Relaxed structures from a DFT study of an interstitial O2 molecule in amorphous In-Ga-Zn oxide (In:Ga:Zn = 2:1:2)

They can include metastable forms and reference structures, such as a clean host or a free molecule. Learned potentials proposed many of the starting structures, and made any amorphous part.

A periodic cell (Ga14In28O93Zn28, net moment 2 μB), relaxed in r2SCAN:
163
Lattice="12.7228 0 0 0 12.7228 0 0 0 12.7228" pbc="T T T"
Zn 8.868 0.718 0.044
Zn 5.862 5.539 0.089
O 10.937 4.685 0.241
O 4.869 9.089 0.211
Zn 0.969 6.777 0.28
Ga 4.702 11.104 0.287
In 8.046 3.609 0.388
O 5.269 0.586 0.45
O 3.281 3.785 0.539
Ga 1.859 12.569 0.478
O 12.562 2.419 0.57
Ga 1.654 2.774 0.613
In 8.452 6.959 0.614
O 7.707 9.049 0.564
Zn 1.38 9.659 0.739
O 2.927 11.099 0.776
O 7.951 11.92 0.83
O 6.084 3.85 1.034
O 11.638 4.999 1.182
O 12.436 8.064 1.154
O 10.522 10.426 1.238
Ga 11.376 12.149 1.209
O 2.533 1.312 1.385
In 4.641 2.381 1.381
O 8.833 5.105 1.524
O 6.374 6.728 1.55
Ga 8.669 10.399 1.453
O 8.09 1.822 1.632
O 2.45 6.812 1.603
O 0.45 12.017 1.559
Zn 3.005 5.039 2.014
In 5.925 8.777 2.034
O 5.434 10.979 2.048
In 6.572 0.147 2.132
Zn 12.037 2.87 2.318
O 1.364 3.855 2.351
O 9.595 7.595 2.387
O 10.459 0.06 2.667
Ga 11.427 7.878 2.671
O 1.754 9.531 2.733
Zn 3.596 10.703 2.936
Ga 2.599 7.906 3.065
Zn 1.185 0 3.256
O 5.155 1.544 3.254
In 9.742 5.439 3.322
O 8.569 10.278 3.292
In 9.25 1.635 3.351
O 10.551 3.423 3.377
O 4.255 4.965 3.44
O 4.223 8.731 3.414
In 6.204 5.819 3.483
O 11.64 6.286 3.567
O 0.262 1.718 3.739
O 6.8 7.985 3.817
Zn 10.605 11.088 3.785
O 11.591 9.244 3.907
O 7.56 0.408 4.007
Ga 1.39 3.177 4.046
Zn 8.677 8.402 3.961
O 2.881 12.07 4.118
Zn 0.666 10.157 4.186
O 7.97 5.184 4.349
O 12.473 11.83 4.311
Zn 3.644 1.135 4.499
O 2.042 7.066 4.649
Zn 6.28 1.667 4.99
Zn 0.194 6.117 4.959
In 7.799 11.32 5.04
Zn 3.443 5.568 5.086
O 5.844 10.637 5.098
O 0.33 4.213 5.194
O 10.05 1.62 5.29
O 2.614 2.613 5.252
In 11.94 0.774 5.385
Zn 11.155 3.472 5.368
In 5.498 8.521 5.37
O 5.26 6.332 5.487
O 9.451 7.734 5.563
O 9.792 10.814 5.591
In 11.141 8.884 5.976
O 4.847 0.752 6.084
O 7.326 2.797 6.077
Zn 8.255 4.482 6.143
O 0.711 9.922 6.136
In 4.238 11.358 6.22
O 12.542 7.32 6.442
In 1.863 8.242 6.485
O 3.787 9.129 6.545
O 10.133 4.535 6.561
Zn 8.713 1.692 6.776
O 2.623 5.225 6.822
O 8.021 12.517 6.871
O 12.301 2.269 6.98
In 1.372 3.47 7.025
Zn 8.295 7.366 6.993
O 11.735 12.403 7.128
O 6.685 8.545 7.182
In 5.572 5.316 7.272
O 2.818 12.111 7.513
In 0.865 11.466 7.619
In 9.88 11.491 7.635
O 7.575 5.676 7.66
In 4.127 1.512 7.942
O 10.662 9.572 7.863
O 4.958 3.532 8.038
O 5.334 11.03 8.126
O 9.871 1.926 8.342
Zn 12.593 6.672 8.255
Ga 6.828 12.098 8.254
In 10.73 3.894 8.432
O 0.023 4.748 8.366
O 4.56 6.689 8.45
Ga 11.674 1.143 8.539
Ga 2.88 6.021 8.492
O 1.722 7.496 8.491
O 2.31 2.384 8.553
In 4.901 8.771 8.556
O 6.126 0.96 8.88
Zn 7.662 9.133 8.901
O 8.979 7.663 9.018
O 8.16 10.982 8.977
O 0.562 0.364 9.14
Zn 6.361 3.004 9.22
O 0.352 10.333 9.244
Zn 3.783 11.413 9.437
O 8.075 3.666 9.482
Ga 10.45 8.751 9.455
O 10.66 12.416 9.508
O 3.342 9.604 9.686
In 8.233 5.74 9.806
O 2.495 5.007 9.908
O 10.301 5.253 9.947
O 11.932 7.679 9.86
O 3.702 0.522 9.977
O 11.859 2.607 10.012
Ga 1.947 1.2 10.116
Zn 8.877 2.032 10.122
O 6.338 8.491 10.094
In 1.424 8.906 10.195
In 0.679 4.075 10.284
Zn 9.144 11.677 10.593
In 12.326 11.731 10.687
O 10.146 9.971 10.824
O 7.962 0.475 10.951
O 5.424 2.779 10.982
Ga 11.285 6.313 11.032
In 5.745 0.66 11.065
In 3.821 4.05 11.163
O 1.931 2.723 11.341
O 5.487 11.269 11.362
O 1.292 0.066 11.522
O 0.167 5.64 11.624
O 4.433 5.976 11.716
Zn 6.406 9.457 11.674
Zn 11.358 2.032 11.843
O 7.65 5.615 11.82
O 9.449 2.52 11.989
O 1.976 8.196 12.049
O 0.164 10.147 11.98
O 10.181 7.316 12.097
Zn 3.794 7.643 12.241
O 10.925 0.072 12.269
In 11.165 9.116 12.479

A periodic cell (Ga14In28O93Zn28, net moment 2 μB), relaxed in HSE06:
163
Lattice="12.7228 0 0 0 12.7228 0 0 0 12.7228" pbc="T T T"
Zn 8.857 0.715 0.047
Zn 5.903 5.553 0.07
O 10.987 4.651 0.242
O 4.86 9.078 0.226
Zn 0.947 6.807 0.274
Ga 4.689 11.078 0.299
In 8.073 3.592 0.425
O 5.287 0.612 0.455
Ga 1.851 12.568 0.471
O 12.562 2.428 0.576
Ga 1.654 2.763 0.63
O 3.284 3.762 0.563
In 8.461 6.97 0.605
O 7.697 9.05 0.582
Zn 1.354 9.676 0.746
O 2.916 11.099 0.767
O 7.952 11.924 0.861
O 6.101 3.822 0.951
O 11.639 5.041 1.159
O 12.417 8.079 1.162
O 10.504 10.416 1.23
Ga 11.368 12.125 1.198
O 2.524 1.297 1.381
In 4.661 2.384 1.374
O 8.853 5.117 1.496
Ga 8.658 10.398 1.47
O 6.388 6.727 1.565
O 2.441 6.82 1.6
O 0.441 12.019 1.551
O 8.102 1.821 1.657
Zn 3.004 5.043 2.018
In 5.918 8.769 2.035
O 5.426 10.98 2.049
In 6.564 0.146 2.13
Zn 12.027 2.809 2.335
O 1.374 3.847 2.359
O 9.584 7.595 2.385
O 10.468 0.051 2.66
Ga 11.408 7.881 2.674
O 1.748 9.53 2.743
Zn 3.589 10.702 2.941
Ga 2.597 7.91 3.063
O 5.157 1.556 3.246
Zn 1.177 12.719 3.249
In 9.733 5.425 3.299
O 8.568 10.279 3.306
In 9.252 1.603 3.362
O 10.531 3.41 3.364
O 4.268 5.015 3.436
O 4.219 8.732 3.407
In 6.203 5.861 3.506
O 11.611 6.288 3.568
O 0.262 1.715 3.758
O 6.78 8.005 3.826
Zn 10.603 11.09 3.799
O 11.58 9.236 3.92
O 7.553 0.393 3.999
Ga 1.381 3.179 4.05
Zn 8.667 8.395 3.959
O 2.878 12.081 4.108
Zn 0.65 10.149 4.198
O 7.973 5.224 4.338
O 12.475 11.833 4.32
Zn 3.647 1.137 4.499
O 2.04 7.076 4.648
Zn 0.182 6.118 4.95
Zn 6.28 1.658 4.993
In 7.8 11.325 5.042
Zn 3.452 5.589 5.095
O 5.854 10.639 5.123
O 2.607 2.616 5.245
O 0.327 4.212 5.195
O 10.081 1.599 5.279
In 11.96 0.765 5.403
Zn 11.155 3.462 5.351
In 5.495 8.532 5.383
O 5.266 6.345 5.507
O 9.434 7.761 5.579
O 9.781 10.823 5.599
O 7.385 2.783 6.018
In 11.13 8.871 5.979
O 4.834 0.754 6.097
Zn 8.263 4.487 6.127
O 0.717 9.912 6.146
In 4.251 11.36 6.232
O 12.541 7.326 6.432
In 1.865 8.243 6.48
O 3.787 9.121 6.542
O 10.142 4.507 6.565
Zn 8.744 1.687 6.772
O 2.619 5.215 6.824
O 8.03 12.52 6.872
O 12.319 2.257 6.984
In 1.383 3.459 7.018
Zn 8.287 7.373 7.01
O 11.741 12.398 7.134
O 6.664 8.533 7.194
In 5.584 5.348 7.291
O 2.801 12.055 7.501
In 0.85 11.447 7.625
In 9.887 11.488 7.63
O 7.583 5.667 7.659
O 10.676 9.579 7.857
In 4.159 1.539 7.952
O 5.002 3.534 7.978
O 5.347 11.034 8.115
Zn 12.599 6.664 8.238
Ga 6.835 12.104 8.251
O 9.887 1.938 8.357
In 10.768 3.885 8.42
O 0.042 4.739 8.369
Ga 11.685 1.141 8.547
O 2.33 2.372 8.53
Ga 2.874 6.005 8.489
O 4.548 6.685 8.462
O 1.728 7.49 8.476
In 4.896 8.762 8.559
O 6.128 0.954 8.889
Zn 7.65 9.14 8.908
O 8.973 7.669 9.018
O 8.171 10.987 8.961
O 0.572 0.362 9.137
Zn 6.333 3.016 9.247
O 0.374 10.335 9.266
Ga 10.446 8.756 9.443
Zn 3.751 11.418 9.362
O 8.043 3.674 9.526
O 10.681 12.406 9.503
O 3.344 9.602 9.665
In 8.256 5.732 9.8
O 11.923 7.678 9.83
O 2.504 4.989 9.905
O 10.314 5.253 9.915
O 3.698 0.512 9.956
O 11.878 2.61 10.017
Ga 1.957 1.207 10.108
Zn 8.871 2.05 10.137
O 6.32 8.519 10.091
In 1.449 8.898 10.171
In 0.684 4.082 10.291
Zn 9.154 11.686 10.576
In 12.344 11.736 10.687
O 10.126 9.953 10.818
O 5.347 2.752 10.95
O 7.956 0.476 10.957
Ga 11.285 6.325 11.001
In 5.731 0.65 11.067
In 3.801 4.056 11.2
O 1.926 2.729 11.344
O 5.496 11.276 11.402
O 1.289 0.078 11.518
O 0.16 5.651 11.606
Zn 6.391 9.459 11.683
Zn 11.362 2.016 11.845
O 7.662 5.682 11.798
O 4.406 5.961 11.771
O 9.45 2.521 12.005
O 1.956 8.214 12.033
O 0.13 10.172 11.999
O 10.204 7.311 12.099
O 10.919 0.064 12.269
Zn 3.762 7.631 12.283
In 11.151 9.121 12.471

A periodic cell (Ga14In28O91Zn28), relaxed in r2SCAN:
161
Lattice="12.7228 0 0 0 12.7228 0 0 0 12.7228" pbc="T T T"
Zn 5.975 5.613 0.043
Zn 0.873 6.743 0.29
O 4.881 8.956 0.299
Ga 4.511 10.822 0.305
In 8.25 3.731 0.405
O 7.721 9.074 0.423
O 2.73 10.985 0.373
Ga 1.656 12.428 0.354
O 12.497 2.646 0.496
In 8.553 7.004 0.522
O 5.381 1.011 0.56
Ga 1.636 2.688 0.644
O 3.325 3.606 0.671
Zn 1.27 9.602 0.785
O 7.988 11.993 0.838
O 12.404 8.116 1.089
Ga 11.174 12.057 1.105
O 9.431 5.193 1.196
O 10.417 10.336 1.177
O 6.368 4.14 1.354
Ga 8.593 10.405 1.403
O 0.238 11.812 1.419
O 2.107 1.097 1.513
O 6.585 6.781 1.502
O 8.198 1.919 1.601
O 2.475 6.847 1.583
In 4.91 2.718 1.7
Zn 2.941 5.055 1.966
O 5.404 11.029 1.96
In 6.555 0.188 2.067
Zn 11.935 3.326 2.135
In 6.12 8.777 2.091
O 1.3 3.92 2.331
O 9.601 7.68 2.368
Ga 11.447 8.018 2.647
O 1.708 9.493 2.735
O 10.482 12.695 2.692
Zn 0.703 0.402 2.802
Ga 2.639 7.972 3.055
O 7.993 10.099 3.122
In 9.772 5.569 3.195
In 9.311 1.637 3.318
O 10.494 3.556 3.318
O 4.271 4.787 3.343
In 6.239 5.684 3.35
O 5.073 1.508 3.39
O 11.728 6.356 3.423
O 4.33 8.668 3.432
Zn 4.291 10.69 3.491
O 12.68 1.962 3.661
O 7.554 0.439 3.937
O 6.813 7.777 3.881
O 11.615 9.356 3.879
Zn 10.976 11.208 3.889
Ga 1.293 3.201 4.02
Zn 8.647 8.411 3.958
O 8.034 5.081 4.184
Zn 1.313 10.604 4.255
O 0.05 12.057 4.308
O 3.079 11.727 4.518
Zn 3.557 0.97 4.61
O 2.139 7.028 4.62
Zn 0.247 6.168 4.851
In 7.766 11.328 4.917
Zn 6.247 1.643 5.047
Zn 3.471 5.502 5.028
O 5.795 10.576 5.036
O 2.41 2.421 5.22
Zn 11.122 3.593 5.229
O 0.334 4.276 5.212
O 10.073 1.684 5.257
In 12.015 0.919 5.425
O 5.272 6.172 5.441
In 5.534 8.368 5.407
O 9.76 10.866 5.417
O 9.502 7.737 5.509
In 11.223 8.878 5.879
Zn 8.289 4.5 6.034
O 7.314 2.826 6.061
O 0.852 9.968 6.073
O 4.848 0.707 6.151
O 12.604 7.331 6.388
In 4.267 11.284 6.368
O 10.156 4.576 6.519
In 1.906 8.226 6.457
O 3.855 9.038 6.592
Zn 8.712 1.713 6.737
O 2.682 5.148 6.815
O 7.978 12.517 6.815
O 12.304 2.305 7.04
In 1.385 3.463 7.043
Zn 8.352 7.372 6.958
O 11.733 12.387 7.04
In 5.602 5.195 7.244
O 6.714 8.521 7.178
In 9.861 11.49 7.517
O 7.598 5.674 7.567
In 0.897 11.466 7.584
O 10.663 9.571 7.742
O 2.874 12.104 7.672
In 4.085 1.428 8.01
O 4.905 3.455 8.023
Zn 12.651 6.662 8.206
O 5.38 10.973 8.206
O 9.863 1.943 8.308
Ga 6.836 12.113 8.268
In 10.804 3.874 8.35
O 0.074 4.75 8.393
Ga 11.666 1.128 8.531
Ga 2.917 5.95 8.5
O 4.619 6.585 8.465
O 1.787 7.457 8.456
O 2.291 2.367 8.604
In 4.911 8.682 8.592
O 6.048 0.911 8.947
Zn 7.679 9.14 8.887
O 8.193 10.989 8.928
O 9.006 7.666 8.957
O 0.561 0.306 9.066
O 0.366 10.25 9.149
Zn 6.294 2.966 9.239
O 8 3.666 9.406
Ga 10.505 8.74 9.352
O 10.646 12.417 9.41
Zn 3.822 11.389 9.549
In 8.243 5.714 9.719
O 3.389 9.565 9.737
O 11.943 7.614 9.806
O 10.293 5.197 9.886
O 11.903 2.566 9.975
O 2.484 5.026 9.981
O 3.633 0.49 10.142
Ga 1.877 1.189 10.123
Zn 8.844 2.077 10.072
O 6.373 8.485 10.098
In 1.457 8.882 10.188
In 0.66 4.075 10.348
Zn 9.15 11.727 10.539
In 12.265 11.642 10.564
O 10.239 10.023 10.687
O 7.925 0.494 10.911
O 5.445 2.831 11.018
Ga 11.243 6.263 10.994
In 5.693 0.7 11.195
In 3.783 3.99 11.246
O 1.944 2.723 11.396
O 0.97 0.235 11.516
O 5.449 11.294 11.522
Zn 6.386 9.462 11.67
Zn 11.367 2 11.802
O 12.705 5.499 11.789
O 7.692 5.605 11.77
O 9.473 2.569 11.896
O 4.351 5.868 11.947
O 10.152 7.383 11.931
O 0.18 10.11 11.869
O 1.907 8.08 12.018
O 10.779 0.06 12.202
In 11.159 9.128 12.373
Zn 3.674 7.536 12.477
Zn 8.82 0.801 12.697

A periodic cell (Ga14In28O91Zn28), relaxed in HSE06:
161
Lattice="12.7228 0 0 0 12.7228 0 0 0 12.7228" pbc="T T T"
Zn 5.992 5.601 0.026
Zn 0.852 6.761 0.285
O 4.859 8.952 0.304
Ga 4.501 10.822 0.319
In 8.265 3.71 0.422
O 7.693 9.057 0.45
O 2.725 10.991 0.404
Ga 1.647 12.426 0.354
O 5.413 0.979 0.548
O 12.5 2.67 0.5
In 8.549 6.997 0.516
Ga 1.633 2.685 0.649
O 3.329 3.581 0.689
Zn 1.237 9.626 0.809
O 8.005 11.98 0.848
O 12.383 8.123 1.094
Ga 11.155 12.031 1.094
O 9.417 5.189 1.186
O 10.398 10.318 1.154
O 6.375 4.093 1.28
Ga 8.581 10.386 1.417
O 0.222 11.81 1.405
O 2.079 1.093 1.51
O 6.585 6.754 1.516
O 8.227 1.906 1.611
In 4.939 2.682 1.644
O 2.455 6.845 1.593
Zn 2.962 5.052 1.97
O 5.418 11.019 1.958
In 6.576 0.168 2.059
Zn 11.954 3.349 2.147
In 6.091 8.746 2.071
O 1.311 3.92 2.344
O 9.588 7.657 2.364
Ga 11.428 8.007 2.648
O 10.497 12.676 2.687
Zn 0.644 0.413 2.781
O 1.679 9.489 2.757
Ga 2.623 7.978 3.058
O 8.026 10.109 3.145
In 9.761 5.552 3.175
In 9.33 1.606 3.317
O 10.482 3.55 3.308
O 5.088 1.527 3.363
O 4.286 4.866 3.359
In 6.231 5.725 3.385
O 11.702 6.35 3.433
O 4.316 8.671 3.423
Zn 4.329 10.687 3.504
O 12.676 1.972 3.679
O 7.56 0.421 3.922
O 6.779 7.806 3.873
Zn 8.631 8.393 3.946
O 11.569 9.329 3.898
Zn 10.983 11.197 3.907
Ga 1.293 3.202 4.029
O 8.028 5.128 4.181
Zn 1.353 10.639 4.273
O 0.05 12.064 4.309
O 3.115 11.737 4.516
Zn 3.581 0.988 4.6
O 2.131 7.049 4.635
Zn 0.237 6.176 4.857
In 7.781 11.332 4.919
Zn 6.261 1.641 5.032
Zn 3.478 5.55 5.048
O 5.812 10.582 5.054
O 10.108 1.66 5.238
O 2.411 2.422 5.215
Zn 11.129 3.581 5.213
O 0.342 4.281 5.216
In 12.039 0.912 5.44
In 5.529 8.389 5.416
O 9.76 10.87 5.437
O 5.28 6.202 5.48
O 9.454 7.742 5.526
In 11.169 8.849 5.88
O 7.373 2.805 6.007
Zn 8.292 4.5 6.026
O 4.856 0.715 6.148
O 0.906 10 6.087
O 12.595 7.358 6.384
In 4.272 11.296 6.364
O 10.162 4.545 6.518
In 1.9 8.247 6.459
O 3.855 9.043 6.59
Zn 8.751 1.704 6.723
O 2.684 5.143 6.827
O 7.998 12.515 6.814
O 12.329 2.298 7.041
In 1.4 3.458 7.042
Zn 8.319 7.366 6.981
O 11.75 12.388 7.051
O 6.689 8.513 7.19
In 5.592 5.226 7.273
In 9.881 11.484 7.519
O 7.59 5.655 7.578
In 0.91 11.47 7.599
O 10.673 9.567 7.741
O 2.88 12.108 7.66
In 4.102 1.435 8
O 4.942 3.447 7.972
Zn 12.649 6.666 8.196
O 5.391 10.985 8.184
O 9.886 1.952 8.316
In 10.834 3.869 8.336
Ga 6.846 12.118 8.252
O 0.087 4.749 8.394
O 1.781 7.463 8.446
Ga 11.68 1.13 8.538
Ga 2.899 5.952 8.504
O 4.598 6.59 8.487
O 2.314 2.36 8.587
In 4.9 8.682 8.587
O 6.047 0.901 8.946
Zn 7.663 9.15 8.893
O 8.203 10.995 8.911
O 8.986 7.666 8.964
O 0.574 0.314 9.068
O 0.392 10.265 9.168
Zn 6.269 2.964 9.255
Ga 10.487 8.734 9.347
O 7.97 3.664 9.442
O 10.671 12.407 9.412
Zn 3.827 11.396 9.509
In 8.257 5.694 9.716
O 3.384 9.572 9.711
O 11.919 7.609 9.789
O 10.298 5.193 9.858
O 11.919 2.574 9.979
O 2.485 5.012 9.978
O 3.638 0.486 10.134
Ga 1.894 1.195 10.118
Zn 8.847 2.087 10.077
O 6.346 8.522 10.092
In 1.473 8.89 10.182
In 0.66 4.082 10.352
Zn 9.16 11.73 10.523
In 12.285 11.649 10.565
O 10.219 10.003 10.683
O 7.924 0.494 10.91
O 5.388 2.807 11.009
Ga 11.233 6.263 10.976
In 5.688 0.685 11.182
In 3.764 3.991 11.266
O 1.939 2.731 11.396
O 0.988 0.229 11.507
O 5.439 11.296 11.544
Zn 6.361 9.464 11.68
Zn 11.368 2.011 11.812
O 12.697 5.508 11.769
O 7.698 5.643 11.751
O 9.472 2.575 11.901
O 10.162 7.372 11.943
O 0.158 10.117 11.874
O 4.333 5.846 11.989
O 1.893 8.08 12.001
O 10.777 0.065 12.207
In 11.152 9.124 12.358
Zn 3.648 7.522 12.492
Zn 8.821 0.794 12.691

A periodic cell (Ga14In28O93Zn28, charge -1, net moment 1 μB), relaxed in r2SCAN:
163
Lattice="12.7228 0 0 0 12.7228 0 0 0 12.7228" pbc="T T T"
Zn 0.826 6.705 0.291
O 4.863 8.961 0.27
Ga 4.506 10.827 0.289
In 8.196 3.7 0.381
O 7.696 9.07 0.414
O 2.731 10.967 0.4
Ga 1.665 12.412 0.369
O 5.363 0.969 0.539
In 8.508 7.019 0.513
O 12.512 2.414 0.578
Ga 1.634 2.635 0.634
O 3.312 3.578 0.64
Zn 1.265 9.577 0.773
O 7.966 11.973 0.792
O 11.834 5.211 0.955
O 12.409 8.145 1.097
O 10.406 10.338 1.139
Ga 11.171 12.056 1.065
O 6.289 4.101 1.286
O 8.971 5.229 1.439
Ga 8.59 10.399 1.383
O 0.228 11.814 1.409
O 2.152 1.068 1.53
O 6.468 6.791 1.456
O 8.178 1.89 1.581
O 2.463 6.83 1.589
In 4.869 2.669 1.683
Zn 2.954 5.038 1.935
O 5.401 11.019 1.948
In 6.567 0.18 2.049
Zn 11.95 3.484 2.067
In 6.084 8.777 2.069
O 1.342 3.883 2.316
O 9.61 7.703 2.342
Ga 11.445 8.024 2.644
O 1.703 9.492 2.735
O 10.467 12.684 2.653
Zn 0.627 0.448 2.756
Ga 2.62 7.963 3.053
O 8.006 10.122 3.107
In 9.333 1.647 3.284
O 10.469 3.564 3.29
O 4.277 4.772 3.319
In 9.748 5.596 3.286
In 6.258 5.667 3.285
O 5.07 1.481 3.378
O 4.312 8.665 3.425
O 11.679 6.41 3.528
Zn 4.269 10.686 3.468
O 12.653 1.974 3.683
O 6.816 7.786 3.834
O 7.563 0.439 3.919
Zn 8.646 8.428 3.928
O 11.61 9.369 3.878
Zn 10.96 11.213 3.87
Ga 1.292 3.179 4.001
Zn 1.29 10.608 4.24
O 7.994 5.109 4.256
O 0.034 12.061 4.278
O 3.07 11.714 4.512
Zn 3.55 0.946 4.592
O 2.126 7.03 4.624
Zn 0.248 6.161 4.897
In 7.762 11.329 4.902
Zn 6.25 1.621 5.034
Zn 3.477 5.504 4.981
O 5.791 10.571 5.016
O 10.08 1.659 5.234
O 2.411 2.398 5.202
Zn 11.128 3.569 5.178
O 0.342 4.265 5.191
In 12.025 0.905 5.428
O 5.271 6.18 5.403
In 5.533 8.359 5.375
O 9.754 10.863 5.405
O 9.486 7.727 5.48
In 11.213 8.858 5.867
O 4.848 0.684 6.131
O 7.317 2.789 6.06
Zn 8.283 4.463 6.061
O 0.852 9.968 6.064
O 12.598 7.333 6.424
In 4.258 11.265 6.352
O 10.163 4.547 6.48
In 1.893 8.225 6.467
O 3.849 9.03 6.573
Zn 8.731 1.688 6.712
O 2.711 5.13 6.761
O 7.974 12.504 6.797
Zn 8.334 7.357 6.929
O 12.314 2.288 7.039
In 1.407 3.447 7.003
O 11.737 12.37 7.036
O 6.711 8.522 7.144
In 5.599 5.184 7.194
In 9.861 11.474 7.504
O 7.591 5.662 7.557
In 0.896 11.45 7.588
O 10.645 9.553 7.728
O 2.869 12.091 7.659
In 4.087 1.409 7.988
O 4.929 3.426 7.96
O 5.372 10.963 8.192
Ga 6.831 12.101 8.247
O 9.872 1.936 8.291
In 10.832 3.867 8.313
O 0.102 4.739 8.308
Zn 12.635 6.663 8.261
Ga 2.944 5.938 8.443
O 4.638 6.589 8.411
Ga 11.664 1.118 8.528
O 1.797 7.426 8.46
O 2.277 2.318 8.565
In 4.894 8.681 8.569
O 6.051 0.902 8.92
O 8.979 7.658 8.927
Zn 7.664 9.131 8.859
O 8.183 10.977 8.905
O 0.55 0.293 9.07
Zn 6.302 2.959 9.197
O 0.372 10.24 9.151
Ga 10.48 8.718 9.344
O 8.008 3.655 9.385
O 10.639 12.4 9.393
Zn 3.818 11.365 9.553
In 8.271 5.702 9.697
O 3.356 9.546 9.71
O 2.61 4.866 9.828
O 10.329 5.225 9.813
O 11.913 7.638 9.811
Zn 8.842 2.059 10.044
O 11.905 2.574 9.97
O 3.648 0.478 10.117
Ga 1.886 1.158 10.115
O 6.355 8.488 10.073
In 0.74 4.043 10.23
In 1.421 8.842 10.206
Zn 9.144 11.703 10.524
In 12.258 11.635 10.562
O 10.199 10.003 10.678
O 7.92 0.473 10.878
O 5.474 2.813 10.991
Ga 11.276 6.175 11.056
In 5.701 0.685 11.17
In 3.803 3.956 11.244
O 1.94 2.691 11.379
O 0.324 5.732 11.375
O 1.024 0.172 11.499
O 5.429 11.283 11.49
O 7.689 5.598 11.737
Zn 6.363 9.448 11.651
Zn 11.356 2.057 11.817
O 9.435 2.548 11.878
O 4.313 5.86 11.92
O 10.137 7.355 11.924
O 0.148 10.105 11.863
O 1.901 8.121 12.067
O 10.773 0.058 12.162
In 11.143 9.097 12.353
Zn 3.65 7.521 12.495
Zn 8.819 0.777 12.668
O 11.052 4.819 12.674
Zn 5.958 5.599 12.713

A periodic cell (Ga14In28O93Zn28, charge -1, net moment 1 μB), relaxed in HSE06:
163
Lattice="12.7228 0 0 0 12.7228 0 0 0 12.7228" pbc="T T T"
Zn 0.816 6.726 0.284
O 4.843 8.956 0.274
Ga 4.504 10.83 0.304
In 8.209 3.669 0.394
O 7.669 9.045 0.45
O 2.733 10.975 0.43
Ga 1.66 12.41 0.372
O 5.387 0.915 0.526
In 8.506 7.004 0.506
O 12.515 2.411 0.589
Ga 1.631 2.63 0.645
O 3.314 3.553 0.657
Zn 1.245 9.59 0.784
O 7.985 11.952 0.799
O 11.817 5.192 0.921
O 12.388 8.145 1.1
O 10.391 10.317 1.12
Ga 11.156 12.025 1.053
O 6.291 4.03 1.176
O 8.97 5.214 1.413
Ga 8.581 10.375 1.4
O 0.214 11.815 1.394
O 2.133 1.062 1.531
O 6.463 6.754 1.486
O 8.2 1.867 1.592
In 4.895 2.619 1.615
O 2.448 6.826 1.597
Zn 2.976 5.032 1.944
O 5.425 11.001 1.948
In 6.594 0.158 2.041
In 6.048 8.74 2.047
Zn 11.958 3.489 2.075
O 1.349 3.881 2.325
O 9.593 7.675 2.338
Ga 11.425 8.009 2.644
O 10.484 12.669 2.646
Zn 0.568 0.461 2.734
O 1.673 9.484 2.751
Ga 2.603 7.969 3.054
O 8.065 10.141 3.141
O 5.084 1.5 3.347
In 9.35 1.615 3.284
O 10.455 3.552 3.282
O 4.291 4.857 3.341
In 9.734 5.571 3.253
In 6.236 5.731 3.355
O 4.297 8.667 3.42
O 11.649 6.396 3.532
Zn 4.31 10.684 3.482
O 12.649 1.982 3.704
O 6.783 7.831 3.835
O 7.568 0.423 3.907
Zn 8.636 8.414 3.918
O 11.562 9.339 3.893
Zn 10.965 11.2 3.882
Ga 1.289 3.183 4.008
O 7.988 5.162 4.254
Zn 1.328 10.642 4.251
O 0.033 12.066 4.276
O 3.105 11.725 4.506
Zn 3.572 0.968 4.577
O 2.115 7.052 4.637
Zn 0.231 6.172 4.899
In 7.782 11.336 4.909
Zn 6.261 1.622 5.017
Zn 3.479 5.553 5.008
O 5.809 10.583 5.035
O 10.11 1.633 5.218
O 2.412 2.405 5.196
Zn 11.137 3.555 5.165
O 0.35 4.273 5.194
In 12.045 0.896 5.44
O 5.278 6.217 5.448
In 5.527 8.392 5.39
O 9.761 10.873 5.431
O 9.441 7.741 5.502
In 11.162 8.839 5.869
O 7.371 2.775 6.005
O 4.85 0.699 6.128
Zn 8.285 4.469 6.05
O 0.904 10.002 6.074
In 4.262 11.284 6.347
O 12.588 7.362 6.416
O 10.169 4.514 6.48
In 1.887 8.248 6.466
O 3.847 9.042 6.572
Zn 8.764 1.682 6.7
O 2.712 5.127 6.776
O 7.993 12.505 6.799
O 12.336 2.282 7.038
In 1.419 3.444 7.002
Zn 8.304 7.356 6.954
O 11.754 12.374 7.047
In 5.591 5.22 7.23
O 6.684 8.516 7.161
In 9.881 11.471 7.51
O 7.585 5.645 7.569
In 0.905 11.456 7.601
O 2.873 12.094 7.648
O 10.655 9.554 7.731
O 4.965 3.428 7.922
In 4.106 1.425 7.98
Zn 12.633 6.668 8.245
O 5.38 10.976 8.169
Ga 6.84 12.106 8.233
O 9.892 1.945 8.299
In 10.858 3.863 8.302
O 0.113 4.738 8.309
O 4.614 6.6 8.435
O 1.79 7.436 8.448
Ga 11.679 1.122 8.533
O 2.3 2.315 8.548
Ga 2.925 5.942 8.451
In 4.885 8.686 8.567
O 6.051 0.895 8.917
O 8.962 7.659 8.935
Zn 7.651 9.142 8.868
O 8.193 10.984 8.89
O 0.563 0.303 9.075
Zn 6.278 2.961 9.222
O 0.395 10.257 9.168
Ga 10.465 8.714 9.34
O 7.98 3.656 9.431
O 10.663 12.393 9.394
Zn 3.804 11.375 9.497
In 8.286 5.689 9.698
O 3.35 9.553 9.687
O 2.608 4.862 9.832
O 10.335 5.222 9.788
O 11.895 7.635 9.793
Zn 8.846 2.067 10.05
O 11.922 2.583 9.973
O 3.652 0.475 10.104
Ga 1.902 1.168 10.112
O 6.33 8.524 10.069
In 0.738 4.056 10.235
In 1.435 8.852 10.198
Zn 9.155 11.704 10.511
In 12.281 11.646 10.565
O 10.174 9.981 10.677
O 7.917 0.472 10.876
O 5.407 2.779 10.981
Ga 11.273 6.18 11.034
In 5.694 0.664 11.154
In 3.782 3.959 11.263
O 1.931 2.701 11.381
O 0.315 5.74 11.366
O 1.047 0.167 11.494
O 5.428 11.28 11.513
O 7.688 5.65 11.716
Zn 6.344 9.449 11.664
Zn 11.361 2.052 11.823
O 9.437 2.543 11.887
O 10.151 7.344 11.936
O 0.126 10.113 11.865
O 4.299 5.841 11.956
O 1.891 8.136 12.054
O 10.771 0.05 12.162
In 11.136 9.092 12.34
Zn 3.627 7.508 12.504
O 11.067 4.807 12.649
Zn 8.819 0.763 12.662
Zn 5.97 5.586 12.707
